Relaxed structures: Sr2ThLi2S5

In Sr2ThLi2S5, every S atom was replaced by Se or Te. Each began in the structure of Sr2ThLi2S5, and the atoms and the lattice relaxed within its symmetry.

Sr2ThLi2S5 (C2/m), relaxed in r2SCAN (our DFT code):
{"group": "C2/m", "cell": {"a": 13.461, "b": 4.074, "c": 9.953, "beta": 121.36}, "sites": [["Li", "4i", 0.1338, 0.5, 0.4068], ["S", "2d", 0, 0.5, 0.5], ["S", "4i", 0.1107, 0.5, 0.933], ["S", "4i", 0.1818, 0, 0.3077], ["Sr", "4i", 0.1605, 0, 0.7292], ["Th", "2a", 0, 0, 0]]}

Sr2ThLi2S5 (C2/m), relaxed in r2SCAN+SOC (our DFT code):
{"group": "C2/m", "cell": {"a": 13.46, "b": 4.073, "c": 9.953, "beta": 121.35}, "sites": [["Li", "4i", 0.1338, 0.5, 0.4069], ["S", "2d", 0, 0.5, 0.5], ["S", "4i", 0.1107, 0.5, 0.9331], ["S", "4i", 0.1817, 0, 0.3076], ["Sr", "4i", 0.1605, 0, 0.7292], ["Th", "2a", 0, 0, 0]]}

Sr2ThLi2Se5 (C2/m), relaxed in PBEsol (our DFT code):
{"group": "C2/m", "cell": {"a": 13.887, "b": 4.185, "c": 10.266, "beta": 121.66}, "sites": [["Li", "4i", 0.1291, 0.5, 0.3983], ["Se", "2d", 0, 0.5, 0.5], ["Se", "4i", 0.1106, 0.5, 0.9297], ["Se", "4i", 0.1848, 0, 0.3083], ["Sr", "4i", 0.1614, 0, 0.73], ["Th", "2a", 0, 0, 0]]}

Sr2ThLi2Se5 (C2/m), relaxed in r2SCAN+SOC (our DFT code):
{"group": "C2/m", "cell": {"a": 14.034, "b": 4.224, "c": 10.414, "beta": 121.27}, "sites": [["Li", "4i", 0.1334, 0.5, 0.4056], ["Se", "2d", 0, 0.5, 0.5], ["Se", "4i", 0.1119, 0.5, 0.9327], ["Se", "4i", 0.1823, 0, 0.3066], ["Sr", "4i", 0.1609, 0, 0.7298], ["Th", "2a", 0, 0, 0]]}

Sr2ThLi2Se5 (C2/m), relaxed in HSE06 (VASP):
{"group": "C2/m", "cell": {"a": 14.022, "b": 4.218, "c": 10.4, "beta": 121.4}, "sites": [["Li", "4i", 0.1323, 0.5, 0.4041], ["Se", "2d", 0, 0.5, 0.5], ["Se", "4i", 0.1113, 0.5, 0.9328], ["Se", "4i", 0.1822, 0, 0.307], ["Sr", "4i", 0.1614, 0, 0.7294], ["Th", "2a", 0, 0, 0]]}

Sr2ThLi2Te5 (C2/m), relaxed in PBEsol (our DFT code):
{"group": "C2/m", "cell": {"a": 14.812, "b": 4.448, "c": 11.073, "beta": 120.99}, "sites": [["Li", "4i", 0.1358, 0.5, 0.4066], ["Sr", "4i", 0.1609, 0, 0.7313], ["Te", "2d", 0, 0.5, 0.5], ["Te", "4i", 0.1144, 0.5, 0.9318], ["Te", "4i", 0.184, 0, 0.3053], ["Th", "2a", 0, 0, 0]]}

Sr2ThLi2Te5 (C2/m), relaxed in r2SCAN+SOC (our DFT code):
{"group": "C2/m", "cell": {"a": 15.041, "b": 4.501, "c": 11.261, "beta": 120.69}, "sites": [["Li", "4i", 0.1387, 0.5, 0.4119], ["Sr", "4i", 0.1608, 0, 0.7309], ["Te", "2d", 0, 0.5, 0.5], ["Te", "4i", 0.1149, 0.5, 0.9343], ["Te", "4i", 0.1817, 0, 0.3036], ["Th", "2a", 0, 0, 0]]}

Sr2ThLi2Te5 (C2/m), relaxed in HSE06 (VASP):
{"group": "C2/m", "cell": {"a": 14.988, "b": 4.489, "c": 11.229, "beta": 120.8}, "sites": [["Li", "4i", 0.1381, 0.5, 0.4112], ["Sr", "4i", 0.1612, 0, 0.7305], ["Te", "2d", 0, 0.5, 0.5], ["Te", "4i", 0.115, 0.5, 0.9348], ["Te", "4i", 0.1814, 0, 0.3042], ["Th", "2a", 0, 0, 0]]}

Sr2ThLi2Se5 (C2/m), held on the lattice of Sr2ThLi2S5, relaxed in r2SCAN (our DFT code):
{"group": "C2/m", "cell": {"a": 13.461, "b": 4.074, "c": 9.953, "beta": 121.36}, "sites": [["Li", "4i", 0.1277, 0.5, 0.3986], ["Se", "2d", 0, 0.5, 0.5], ["Se", "4i", 0.1153, 0.5, 0.9282], ["Se", "4i", 0.1833, 0, 0.3156], ["Sr", "4i", 0.1626, 0, 0.7276], ["Th", "2a", 0, 0, 0]]}

Sr2ThLi2Se5 (C2/m), held on the lattice of Sr2ThLi2S5, relaxed in PBEsol (our DFT code):
{"group": "C2/m", "cell": {"a": 13.321, "b": 4.034, "c": 9.82, "beta": 121.67}, "sites": [["Li", "4i", 0.1177, 0.5, 0.3833], ["Se", "2d", 0, 0.5, 0.5], ["Se", "4i", 0.1143, 0.5, 0.9247], ["Se", "4i", 0.1857, 0, 0.3184], ["Sr", "4i", 0.1638, 0, 0.7268], ["Th", "2a", 0, 0, 0]]}

Sr2ThLi2Se5 (C2/m), held on the lattice of Sr2ThLi2S5, relaxed in r2SCAN+SOC (our DFT code):
{"group": "C2/m", "cell": {"a": 13.46, "b": 4.073, "c": 9.953, "beta": 121.35}, "sites": [["Li", "4i", 0.1276, 0.5, 0.3984], ["Se", "2d", 0, 0.5, 0.5], ["Se", "4i", 0.1153, 0.5, 0.9282], ["Se", "4i", 0.1832, 0, 0.3155], ["Sr", "4i", 0.1626, 0, 0.7276], ["Th", "2a", 0, 0, 0]]}

Sr2ThLi2Se5 (C2/m), held on the lattice of Sr2ThLi2S5, relaxed in HSE06 (VASP):
{"group": "C2/m", "cell": {"a": 13.452, "b": 4.066, "c": 9.939, "beta": 121.48}, "sites": [["Li", "4i", 0.1256, 0.5, 0.3957], ["Se", "2d", 0, 0.5, 0.5], ["Se", "4i", 0.1148, 0.5, 0.928], ["Se", "4i", 0.1833, 0, 0.316], ["Sr", "4i", 0.163, 0, 0.7273], ["Th", "2a", 0, 0, 0]]}
